Relaxed structures from a DFT study of an O vacancy in amorphous InGaZnO4 of low density (5.53 g/cm³)

They can include metastable forms and reference structures, such as a clean host or a free molecule. Learned potentials proposed many of the starting structures, and made any amorphous part.

A periodic cell (Ga24In24O95Zn24, charge +2), relaxed in r2SCAN:
167
Lattice="13.1285 0 0 0 13.1285 0 0 0 13.1285" pbc="T T T"
Ga 11.698 0.298 0.044
Zn 6.162 3.518 0.048
O 2.829 2.282 0.077
O 7.704 0.022 0.232
Zn 1.538 0.683 0.235
O 11.753 7.288 0.328
In 9.992 6.137 0.4
Zn 0.12 10.737 0.373
O 1.37 7.446 0.452
O 11.468 11.65 0.484
O 0.412 4.204 0.605
Ga 5.982 0.354 0.711
O 3.043 5.282 0.68
O 6.129 7.952 0.704
In 5.635 9.896 0.659
O 12.983 1.41 0.858
O 5.099 11.874 0.972
O 5.922 5.152 1.125
O 3.536 9.485 1.191
Zn 9.241 2.791 1.332
O 10.618 4.362 1.316
Zn 0.218 6.036 1.273
O 7.867 10.433 1.45
In 3.162 11.524 1.645
Zn 3.823 1.922 1.83
Ga 2.066 8.52 1.757
O 2.584 0.371 2.035
Ga 4.274 5.116 2.012
O 8.888 6.975 1.995
O 0.526 9.674 2.016
Zn 8.887 8.934 2.131
Zn 0.414 2.625 2.227
Zn 12.013 8.467 2.189
O 5.634 1.228 2.296
In 6.693 6.848 2.373
O 3.891 3.551 2.874
O 12.624 6.755 2.88
O 9.666 2.53 3.125
O 4.709 6.491 3.194
O 10.452 8.71 3.344
O 12.797 3.862 3.424
Zn 10.901 4.082 3.365
O 2.157 7.635 3.461
O 7.254 8.845 3.49
In 7.646 11.087 3.466
O 2.84 10.874 3.625
Zn 1.731 0.269 3.765
O 5.656 11.584 3.775
Ga 5.852 0.33 3.863
O 1.626 2.166 3.94
Zn 0.925 10.403 3.932
O 7.513 5.955 4.075
In 9.468 6.859 4.121
O 7.682 0.211 4.18
Ga 0.461 7.224 4.331
Ga 3.736 7.436 4.427
Ga 8.796 1.705 4.469
O 0.651 12.176 4.648
Ga 4.285 10.7 4.721
O 9.236 10.973 4.707
O 4.516 1.008 4.891
In 3.748 3.01 4.861
Ga 0.566 3.353 4.921
O 10.488 5.254 4.861
O 0.121 8.931 4.892
O 4.707 8.905 5.013
Ga 7.064 4.663 5.211
Zn 10.369 9.496 5.183
O 7.841 2.959 5.434
In 6.831 8.65 5.52
O 5.307 4.311 5.62
O 9.874 0.967 5.781
O 0.273 6.071 5.779
O 8.903 8.025 5.832
O 2.076 3.914 5.917
Zn 9.149 12.367 5.924
O 3.273 6.702 6.09
O 12.457 3.199 6.254
O 4.323 11.586 6.317
Ga 1.035 12.318 6.46
Ga 4.152 0.385 6.644
Ga 1.864 5.623 6.611
O 2.287 0.506 6.741
In 11.452 5.035 6.721
Zn 0.201 9.385 6.732
O 7.022 10.482 6.652
O 11.341 9.849 6.81
O 7.833 5.11 6.862
In 11.448 1.544 6.997
O 4.046 2.411 7.078
O 12.538 12.875 7.122
O 1.51 10.7 7.171
Ga 8.294 3.35 7.265
O 6.408 7.589 7.268
Ga 5.267 3.778 7.412
Zn 2.209 2.294 7.574
O 10.074 3.327 7.617
In 8.439 6.896 7.692
Ga 5.639 11.34 7.712
O 10.663 6.671 7.839
In 4.502 7.165 7.849
Zn 11.335 11.613 7.851
O 9.331 11.876 7.86
O 5.405 0.058 7.988
Ga 8.252 10.33 8.03
O 6.734 2.924 8.146
O 1.532 5.643 8.427
Zn 2.859 10.151 8.45
O 4.601 5.142 8.452
In 11.135 8.646 8.544
O 0.157 8.55 8.595
O 2.937 8.138 8.737
O 0.924 2.463 8.847
O 8.973 8.808 8.756
O 4.731 10.172 8.803
O 11.921 4.738 9.044
O 11.363 1.147 9.056
Zn 5.89 1.535 9.24
Ga 1.389 7.321 9.232
O 7.099 11.121 9.267
O 11.576 10.583 9.49
Zn 8.517 12.609 9.524
In 10.787 3.006 9.696
O 8.856 6.025 9.676
Ga 10.737 5.939 9.834
In 0.702 4.263 9.856
Zn 0.306 10.141 9.943
Zn 5.949 9.558 10.137
O 1.981 10.937 10.062
In 0.09 1.047 10.158
O 4.391 2.493 10.179
O 7.116 0.555 10.403
O 8.893 2.77 10.37
In 4.304 4.594 10.452
O 11.074 7.629 10.553
O 6.696 7.928 10.63
O 0.777 6.896 10.945
In 8.747 8.039 10.909
Zn 5.934 12.212 10.864
O 12.551 2.912 11.055
O 2.265 4.39 11.21
In 8.309 4.573 11.24
O 1.914 0.753 11.269
O 4.124 6.545 11.289
Ga 2.477 12.075 11.34
O 9.408 12.442 11.269
O 4.198 12.769 11.379
O 6.197 4.649 11.455
In 11.087 11.081 11.481
O 12.391 12.857 11.51
Ga 3.819 1.505 11.623
O 10.571 4.91 11.584
O 12.805 9.667 11.846
In 8.544 1.313 11.884
Ga 12.537 7.837 11.855
O 6.362 10.585 11.896
O 9.495 9.676 11.974
In 6.018 6.666 12.211
O 8.312 6.455 12.348
Zn 2.529 6.705 12.258
In 8.274 11.229 12.662
O 5.345 1.768 12.809
In 11.725 3.437 12.872
O 10.43 1.667 13.036
O 8.072 3.138 13.017
Ga 2.103 3.952 12.996
O 1.797 11.765 13.097

A periodic cell (Ga24In24O95Zn24, charge +2), relaxed in HSE06:
167
Lattice="13.1285 0 0 0 13.1285 0 0 0 13.1285" pbc="T T T"
Ga 11.707 0.305 0.041
Zn 6.179 3.518 0.044
O 2.804 2.29 0.069
O 7.71 0.019 0.211
Zn 1.556 0.671 0.26
O 11.746 7.286 0.31
In 9.988 6.152 0.406
O 1.384 7.45 0.445
Zn 0.117 10.739 0.364
O 11.464 11.656 0.459
O 0.382 4.196 0.587
In 5.633 9.88 0.638
Ga 6.008 0.337 0.747
O 3.011 5.261 0.708
O 6.135 7.945 0.706
O 12.998 1.351 0.899
O 5.132 11.85 1
O 5.912 5.146 1.132
O 3.541 9.487 1.162
Zn 9.251 2.783 1.319
O 10.598 4.372 1.299
Zn 0.233 6.043 1.254
O 7.881 10.429 1.454
In 3.187 11.518 1.637
Ga 2.073 8.527 1.745
Zn 3.882 1.919 1.798
O 2.641 0.362 2.032
Ga 4.266 5.101 2.014
O 8.872 6.963 2
O 0.53 9.672 2.006
Zn 8.879 8.917 2.138
Zn 0.38 2.619 2.223
Zn 12.02 8.463 2.208
O 5.688 1.2 2.334
In 6.681 6.828 2.369
O 3.922 3.53 2.88
O 12.655 6.758 2.869
O 9.638 2.543 3.124
O 4.705 6.479 3.191
O 12.77 3.843 3.43
Zn 10.881 4.087 3.361
O 2.172 7.644 3.45
O 10.443 8.685 3.352
O 7.249 8.834 3.508
In 7.634 11.049 3.464
O 2.872 10.846 3.6
Zn 1.76 0.285 3.749
O 5.68 11.583 3.813
Ga 5.87 0.325 3.908
O 1.615 2.174 3.936
Zn 0.948 10.402 3.918
O 7.5 5.939 4.064
In 9.435 6.858 4.129
O 7.689 0.215 4.257
Ga 0.48 7.228 4.322
Ga 3.739 7.433 4.419
Ga 8.795 1.723 4.479
O 0.702 12.176 4.634
Ga 4.291 10.694 4.725
O 9.216 10.979 4.699
O 4.517 1.01 4.907
In 3.751 3.005 4.86
Ga 0.558 3.356 4.915
O 10.483 5.275 4.854
O 0.154 8.93 4.888
O 4.708 8.897 5.012
Ga 7.051 4.667 5.217
Zn 10.337 9.499 5.182
O 7.842 2.976 5.441
In 6.816 8.646 5.534
O 5.303 4.3 5.631
O 9.885 0.979 5.77
O 0.281 6.064 5.755
O 8.874 8.014 5.833
O 2.075 3.907 5.908
Zn 9.09 12.397 5.898
O 3.272 6.684 6.076
O 12.458 3.206 6.261
O 4.32 11.584 6.318
Ga 1.027 12.318 6.452
Ga 1.855 5.615 6.599
Ga 4.142 0.384 6.652
In 11.429 5.031 6.71
Zn 0.197 9.392 6.726
O 7.002 10.462 6.667
O 2.281 0.5 6.751
O 11.332 9.825 6.805
O 7.826 5.123 6.861
In 11.456 1.537 6.969
O 4.04 2.409 7.083
O 12.506 12.859 7.059
O 1.492 10.712 7.19
Ga 8.288 3.369 7.265
O 6.388 7.576 7.27
Ga 5.257 3.769 7.418
Zn 2.193 2.289 7.558
O 10.068 3.338 7.607
In 8.431 6.9 7.695
Ga 5.629 11.341 7.72
O 10.657 6.665 7.832
In 4.488 7.127 7.828
Zn 11.318 11.599 7.827
O 9.312 11.878 7.836
O 5.4 0.059 7.986
Ga 8.25 10.33 8.025
O 6.734 2.932 8.146
O 1.519 5.654 8.412
O 4.595 5.127 8.468
In 11.133 8.641 8.537
Zn 2.852 10.153 8.47
O 0.15 8.551 8.59
O 2.948 8.125 8.718
O 8.973 8.805 8.743
O 4.72 10.221 8.845
O 0.973 2.477 8.892
O 11.423 1.18 9.022
O 11.918 4.745 9.05
Zn 5.89 1.539 9.241
Ga 1.388 7.33 9.216
O 7.107 11.117 9.264
O 11.563 10.585 9.481
Zn 8.501 12.593 9.527
In 10.801 3.007 9.662
O 8.853 6.028 9.672
In 0.705 4.278 9.849
Ga 10.729 5.941 9.827
Zn 0.293 10.143 9.94
Zn 5.956 9.568 10.142
O 1.973 10.927 10.087
In 0.101 1.081 10.185
O 4.415 2.504 10.237
O 7.115 0.564 10.41
O 8.935 2.777 10.385
In 4.317 4.597 10.471
O 11.068 7.631 10.537
O 6.713 7.948 10.649
O 0.78 6.928 10.932
In 8.756 8.044 10.903
Zn 5.928 12.226 10.884
O 12.543 2.937 11.05
O 2.256 4.427 11.214
In 8.325 4.574 11.24
O 1.913 0.742 11.275
O 4.149 6.527 11.316
Ga 2.475 12.075 11.349
O 9.403 12.445 11.268
O 4.191 12.776 11.41
O 6.221 4.659 11.458
In 11.084 11.095 11.468
O 12.374 12.879 11.495
O 10.563 4.931 11.583
Ga 3.812 1.504 11.654
Ga 12.527 7.845 11.841
O 12.784 9.672 11.838
In 8.564 1.309 11.874
O 9.488 9.692 11.949
O 6.369 10.598 11.907
Zn 2.528 6.694 12.246
In 6.043 6.672 12.204
O 8.33 6.462 12.338
In 8.279 11.227 12.667
In 11.692 3.477 12.84
O 5.3 1.763 12.903
O 10.448 1.682 13.034
O 8.075 3.119 12.998
Ga 2.078 3.952 12.99
O 1.808 11.759 13.107

A periodic cell (Ga24In24O95Zn24, charge +2), relaxed in r2SCAN:
167
Lattice="13.1285 0 0 0 13.1285 0 0 0 13.1285" pbc="T T T"
Zn 6.125 3.558 0.045
Ga 11.678 0.336 0.065
O 2.859 2.327 0.102
O 7.713 0.062 0.253
Zn 1.55 0.704 0.267
O 11.561 7.539 0.308
In 9.96 6.218 0.418
O 1.305 7.516 0.43
Zn 0.081 10.784 0.375
O 11.414 11.679 0.465
O 0.35 4.13 0.628
Ga 5.991 0.388 0.734
O 6.108 7.995 0.72
In 5.63 9.938 0.655
O 12.994 1.301 0.966
O 2.708 5.299 0.985
O 5.101 11.911 0.983
O 5.768 5.209 1.075
O 3.527 9.521 1.178
O 10.553 4.429 1.333
Zn 9.201 2.847 1.356
Zn 0.661 5.907 1.487
O 7.866 10.458 1.456
Ga 2.035 8.588 1.737
In 3.16 11.554 1.651
Zn 3.837 1.954 1.868
O 8.821 7.012 2.007
O 0.5 9.719 2.01
O 2.611 0.404 2.051
Ga 4.189 5.155 2.07
Zn 11.999 8.402 2.087
Zn 0.329 2.617 2.236
Zn 8.893 8.966 2.151
O 5.653 1.259 2.319
In 6.64 6.893 2.39
O 12.72 6.736 2.821
O 3.954 3.562 2.923
O 9.646 2.576 3.141
O 4.675 6.526 3.232
O 10.469 8.68 3.339
O 12.788 3.881 3.439
Zn 10.89 4.139 3.355
O 2.139 7.692 3.451
O 7.225 8.871 3.502
In 7.621 11.108 3.468
O 2.818 10.898 3.624
Zn 1.721 0.307 3.76
O 5.637 11.62 3.79
Ga 5.846 0.365 3.892
Zn 0.883 10.447 3.907
O 1.637 2.2 3.977
O 7.48 5.93 4.042
In 9.41 6.877 4.126
O 7.675 0.233 4.21
Ga 0.43 7.279 4.327
Ga 3.699 7.497 4.445
Ga 8.778 1.744 4.481
O 0.643 12.216 4.645
Ga 4.255 10.747 4.731
O 9.227 10.985 4.69
O 4.511 1.042 4.92
In 3.723 3.035 4.899
Ga 0.557 3.376 4.94
O 10.484 5.301 4.855
O 0.079 8.978 4.883
O 4.681 8.955 5.032
Zn 10.38 9.511 5.148
Ga 7.02 4.683 5.218
O 7.796 2.976 5.451
In 6.802 8.7 5.535
O 5.268 4.363 5.655
O 9.86 0.991 5.778
O 0.242 6.131 5.786
O 8.863 8.048 5.829
O 2.054 3.967 5.941
Zn 9.121 12.39 5.9
O 3.228 6.774 6.113
O 12.444 3.241 6.273
O 4.293 11.629 6.33
Ga 1.019 12.358 6.459
Ga 1.829 5.676 6.623
O 7.001 10.534 6.648
Ga 4.125 0.424 6.668
In 11.433 5.083 6.719
Zn 0.168 9.436 6.722
O 2.261 0.551 6.768
O 11.306 9.888 6.798
O 7.817 5.147 6.852
In 11.427 1.578 6.989
O 4.024 2.454 7.108
O 12.512 12.91 7.097
O 1.49 10.736 7.168
Ga 8.262 3.39 7.274
O 6.376 7.621 7.271
Ga 5.232 3.837 7.444
Zn 2.187 2.338 7.603
O 10.046 3.358 7.613
In 8.41 6.935 7.69
Ga 5.613 11.375 7.72
O 10.635 6.714 7.838
Zn 11.304 11.658 7.831
In 4.468 7.235 7.867
O 9.301 11.926 7.854
O 5.368 0.091 8.018
Ga 8.227 10.38 8.031
O 6.705 2.986 8.175
O 1.488 5.69 8.441
O 4.558 5.202 8.481
In 11.098 8.7 8.54
Zn 2.837 10.19 8.454
O 0.12 8.605 8.582
O 8.933 8.851 8.75
O 2.903 8.175 8.794
O 4.72 10.155 8.768
O 0.936 2.527 8.904
O 11.373 1.192 9.051
O 11.889 4.785 9.052
Ga 1.33 7.372 9.226
Zn 5.861 1.581 9.251
O 7.065 11.171 9.264
O 11.552 10.641 9.473
Zn 8.492 12.658 9.526
In 10.771 3.043 9.677
O 8.825 6.07 9.678
Ga 10.708 5.997 9.828
In 0.667 4.329 9.891
Zn 0.285 10.202 9.925
O 1.958 11.008 10.046
Zn 5.931 9.609 10.145
In 0.08 1.106 10.191
O 4.357 2.538 10.201
O 7.101 0.613 10.411
O 8.896 2.825 10.397
In 4.274 4.633 10.476
O 11.036 7.69 10.537
O 6.644 7.962 10.641
O 0.702 6.947 10.941
In 8.705 8.079 10.907
Zn 5.931 12.266 10.882
O 12.513 2.971 11.071
O 1.903 0.8 11.313
O 2.223 4.48 11.278
In 8.287 4.626 11.25
O 9.391 12.508 11.265
O 4.069 6.533 11.405
Ga 2.456 12.114 11.353
O 4.182 12.799 11.378
O 6.177 4.686 11.45
In 11.067 11.137 11.463
O 12.375 12.911 11.524
Ga 3.816 1.531 11.645
O 10.544 5.004 11.605
O 12.798 9.737 11.82
In 8.536 1.361 11.9
Ga 12.474 7.916 11.878
O 9.459 9.739 11.921
O 6.357 10.633 11.899
In 5.993 6.699 12.238
Zn 2.401 6.77 12.195
O 8.268 6.499 12.356
In 8.276 11.276 12.673
O 5.356 1.785 12.811
In 11.642 3.542 12.858
O 8.04 3.186 13.033
Ga 2.049 3.946 13.029
O 10.429 1.73 13.061
O 1.789 11.786 13.107

A periodic cell (Ga24In24O95Zn24, charge +2), relaxed in HSE06:
167
Lattice="13.1285 0 0 0 13.1285 0 0 0 13.1285" pbc="T T T"
Ga 11.658 0.33 0.023
O 2.826 2.332 0.089
Zn 6.141 3.566 0.054
O 7.714 0.065 0.236
Zn 1.564 0.693 0.279
O 11.548 7.544 0.293
In 9.946 6.236 0.423
O 1.353 7.507 0.448
Zn 0.068 10.787 0.366
O 11.392 11.679 0.423
O 0.291 4.122 0.571
In 5.626 9.932 0.642
O 6.102 7.996 0.727
Ga 6.009 0.381 0.77
O 12.988 1.187 0.99
O 2.663 5.228 1.048
O 5.124 11.898 1.006
O 5.742 5.209 1.087
O 3.535 9.539 1.166
Zn 9.223 2.855 1.348
O 10.564 4.442 1.314
Zn 0.719 5.906 1.49
O 7.879 10.453 1.453
In 3.178 11.563 1.642
Ga 2.051 8.604 1.736
Zn 3.876 1.954 1.857
O 2.636 0.409 2.043
O 8.798 6.996 2.004
O 0.503 9.715 1.996
Zn 0.077 2.663 2.065
Ga 4.176 5.125 2.097
Zn 12.013 8.371 2.088
Zn 8.887 8.945 2.148
O 5.688 1.231 2.359
In 6.615 6.881 2.39
O 12.753 6.709 2.821
O 3.982 3.534 2.951
O 9.667 2.587 3.137
O 4.66 6.516 3.236
O 10.463 8.642 3.334
Zn 10.915 4.146 3.365
O 12.818 3.76 3.465
O 2.146 7.718 3.457
O 7.228 8.854 3.513
In 7.625 11.075 3.458
O 2.849 10.905 3.606
Zn 1.743 0.311 3.744
O 5.676 11.618 3.821
Ga 5.888 0.359 3.937
Zn 0.9 10.457 3.892
O 7.469 5.897 4.013
In 9.373 6.869 4.125
O 7.714 0.234 4.243
O 1.804 2.12 4.263
Ga 0.437 7.296 4.324
Ga 3.699 7.502 4.448
Ga 8.802 1.757 4.477
O 0.683 12.216 4.649
Ga 4.272 10.75 4.729
O 9.218 10.983 4.679
O 10.507 5.332 4.831
In 3.722 2.999 4.93
O 0.08 8.993 4.863
O 4.586 1.038 4.985
Ga 0.615 3.311 4.972
O 4.691 8.955 5.013
Zn 10.371 9.51 5.127
Ga 6.999 4.675 5.209
O 7.807 2.985 5.436
In 6.79 8.701 5.543
O 5.261 4.348 5.668
O 9.888 0.995 5.757
O 0.23 6.179 5.799
O 8.835 8.027 5.821
Zn 9.085 12.412 5.873
O 2.06 4.015 5.972
O 3.218 6.795 6.119
O 12.445 3.25 6.263
O 4.311 11.613 6.335
Ga 1.034 12.352 6.466
Ga 1.809 5.703 6.627
Ga 4.141 0.405 6.696
In 11.44 5.095 6.693
Zn 0.16 9.441 6.707
O 6.995 10.512 6.664
O 7.813 5.158 6.828
O 11.294 9.87 6.787
O 2.292 0.491 6.89
In 11.453 1.568 6.947
O 4.032 2.449 7.141
O 12.505 12.895 7.055
Ga 8.258 3.406 7.25
O 1.484 10.725 7.173
O 6.354 7.613 7.269
Ga 5.226 3.836 7.454
Zn 2.198 2.31 7.617
O 10.039 3.369 7.584
In 8.395 6.935 7.679
Ga 5.617 11.365 7.731
O 10.625 6.707 7.826
Zn 11.292 11.651 7.805
O 9.287 11.931 7.832
In 4.456 7.208 7.859
O 5.389 0.078 8.034
Ga 8.235 10.381 8.027
O 6.714 2.998 8.169
O 1.468 5.716 8.446
O 4.563 5.198 8.504
In 11.091 8.697 8.521
Zn 2.834 10.194 8.472
O 0.107 8.61 8.574
O 8.932 8.842 8.733
O 2.915 8.167 8.798
O 4.713 10.198 8.814
O 0.959 2.535 8.926
O 11.411 1.214 9.002
O 11.879 4.793 9.047
Zn 5.865 1.592 9.247
Ga 1.324 7.395 9.22
O 7.085 11.16 9.27
O 11.533 10.64 9.456
Zn 8.475 12.646 9.529
In 10.769 3.04 9.608
O 8.809 6.074 9.662
Ga 10.689 6.006 9.794
In 0.663 4.333 9.866
Zn 0.267 10.21 9.916
O 1.947 11 10.066
In 0.078 1.128 10.193
Zn 5.936 9.622 10.161
O 4.377 2.553 10.254
O 7.099 0.628 10.422
O 8.941 2.845 10.426
In 4.279 4.639 10.495
O 11.019 7.694 10.51
O 6.646 7.977 10.667
O 0.699 7.008 10.94
In 8.699 8.082 10.894
Zn 5.917 12.288 10.897
O 12.487 2.99 11.034
In 8.286 4.639 11.24
O 1.886 0.794 11.31
O 2.198 4.512 11.276
O 9.382 12.515 11.268
O 4.078 6.512 11.438
In 11.049 11.139 11.438
Ga 2.446 12.12 11.354
O 4.168 12.814 11.405
O 6.189 4.7 11.461
O 12.345 12.923 11.484
O 10.523 5.058 11.594
Ga 3.81 1.537 11.674
Ga 12.431 7.934 11.85
O 12.766 9.747 11.808
In 8.542 1.367 11.896
O 9.437 9.753 11.887
O 6.356 10.655 11.912
Zn 2.382 6.799 12.149
In 5.999 6.707 12.243
O 8.275 6.508 12.344
In 8.276 11.278 12.676
In 11.572 3.603 12.765
O 5.313 1.79 12.899
O 10.444 1.752 13.046
O 8.047 3.182 13.026
Ga 2.017 3.943 13.015
O 1.794 11.781 13.111

A periodic cell (Ga24In24O95Zn24), relaxed in r2SCAN:
167
Lattice="13.1285 0 0 0 13.1285 0 0 0 13.1285" pbc="T T T"
O 5.171 1.914 0.101
O 7.725 0.171 0.168
Ga 11.477 0.249 0.161
Zn 6.234 3.632 0.176
Zn 0.064 10.78 0.276
O 1.483 7.454 0.447
In 5.619 9.948 0.54
O 11.153 11.527 0.493
Zn 1.432 0.751 0.559
O 3.119 5.088 0.576
O 0.488 4.071 0.657
In 10.06 6.475 0.819
O 6.114 8.018 0.79
O 3.507 9.729 0.841
Zn 9.784 9.989 0.84
Ga 6.106 0.428 0.894
O 5.229 11.949 1.037
O 10.755 8.441 1.078
O 12.802 1.017 1.202
Zn 9.415 2.861 1.204
O 10.713 4.423 1.244
O 5.925 5.228 1.226
O 7.95 10.59 1.193
Zn 0.415 6.018 1.263
In 3.213 11.697 1.472
Ga 2.135 8.71 1.57
O 0.594 9.86 1.927
Zn 4.048 1.919 1.995
Zn 12.922 2.679 1.993
Ga 4.231 5.105 2.036
O 2.695 0.525 2.083
Zn 12.193 8.598 2.275
O 8.762 6.41 2.408
O 5.861 1.23 2.516
In 6.694 6.919 2.492
O 12.896 6.841 2.824
O 3.915 3.542 2.947
O 9.607 2.649 3.073
O 4.582 6.54 3.154
O 2.406 8.435 3.333
In 7.763 10.747 3.269
Zn 10.812 4.179 3.397
O 12.682 3.622 3.525
O 7.282 8.765 3.537
O 3.087 11.267 3.538
Zn 2.017 0.073 3.935
O 5.942 11.592 3.877
Zn 1.358 10.193 3.986
Ga 6.013 0.322 4.09
O 11.027 8.186 4.145
In 9.295 6.914 4.34
Ga 3.653 7.614 4.326
O 7.776 0.387 4.528
O 1.815 1.878 4.529
Ga 8.836 1.913 4.519
O 9.335 10.994 4.545
O 7.125 6.344 4.551
Ga 12.689 7.354 4.566
Ga 4.449 10.807 4.68
O 10.413 5.263 4.933
O 0.945 11.936 4.874
O 4.593 1.007 5.037
In 3.614 2.993 4.978
Ga 0.606 3.188 4.955
O 4.719 9 4.996
O 0.47 8.86 5.072
Zn 10.293 9.54 5.324
O 1.999 4.319 5.441
Ga 6.904 4.788 5.401
O 7.888 3.186 5.467
In 6.725 8.546 5.547
O 10 1.049 5.68
Zn 9.059 12.475 5.719
O 5.184 4.264 5.752
O 13.046 6.208 5.958
O 3.154 6.88 5.983
O 8.798 8.16 6.026
O 4.333 11.6 6.338
O 12.574 3.194 6.385
Ga 1.679 5.82 6.397
O 6.977 10.456 6.624
Ga 1.07 12.284 6.669
Ga 4.125 0.43 6.767
In 11.429 5 6.765
Zn 0.29 9.42 6.82
O 11.389 9.888 6.851
In 11.455 1.571 6.984
O 7.68 5.181 7.07
O 2.332 0.354 7.221
O 12.534 12.924 7.16
O 3.832 2.396 7.267
Ga 8.246 3.438 7.344
O 6.275 7.722 7.445
Ga 5.127 3.683 7.516
O 10.036 3.368 7.632
In 4.374 7.033 7.74
O 1.365 10.758 7.656
Ga 5.669 11.357 7.681
O 9.295 11.934 7.699
O 10.565 6.687 7.848
In 8.306 6.99 7.827
Zn 11.293 11.645 7.789
Ga 8.3 10.325 7.914
O 5.443 0.071 8.056
O 6.676 2.857 8.101
O 1.63 5.73 8.257
Zn 2.216 1.848 8.447
O 4.621 5.12 8.536
In 11.129 8.661 8.531
O 0.121 8.498 8.607
O 3.014 8.196 8.738
Zn 2.891 10.183 8.714
O 9.002 8.877 8.809
O 12.032 4.758 8.925
O 11.3 1.235 9.069
O 4.72 10.62 9.134
Ga 1.442 7.333 9.167
O 7.187 11.048 9.209
Zn 5.976 1.557 9.315
In 0.939 3.944 9.378
Zn 8.402 12.629 9.404
O 11.609 10.642 9.462
In 10.729 3.11 9.707
Ga 10.741 5.971 9.665
O 8.796 6.122 9.727
Zn 0.325 10.12 9.894
Zn 6.01 9.502 10.074
O 1.766 0.521 10.187
O 8.733 2.788 10.24
In 12.942 0.988 10.291
O 4.509 2.54 10.319
O 6.972 0.406 10.484
In 4.317 4.678 10.545
O 11.07 7.624 10.525
O 2.038 10.6 10.461
Zn 5.482 12.123 10.488
O 6.772 7.972 10.761
O 0.943 7.099 10.908
O 12.603 2.953 11.017
In 8.831 8.004 10.985
O 2.219 4.52 11.096
O 10.477 4.735 11.142
O 9.394 12.527 11.103
Ga 2.293 12.2 11.228
In 8.319 4.634 11.286
O 4.203 6.626 11.342
In 11.011 11.092 11.391
O 4.016 12.882 11.512
O 6.218 4.719 11.551
O 12.33 12.781 11.713
In 8.551 1.397 11.792
Ga 3.985 1.575 11.773
Ga 12.569 7.745 11.801
O 6.134 10.673 11.765
O 12.645 9.611 11.888
O 9.336 9.839 11.921
Zn 2.517 6.735 12.139
In 6.06 6.715 12.326
In 7.972 11.467 12.299
O 8.503 6.49 12.491
In 11.848 4.144 12.596
O 2.475 2.087 12.742
Ga 2.078 3.877 12.827
O 12.065 6.345 12.928
O 10.367 1.667 12.983
O 8.081 3.192 12.976
O 1.668 12.019 13.044
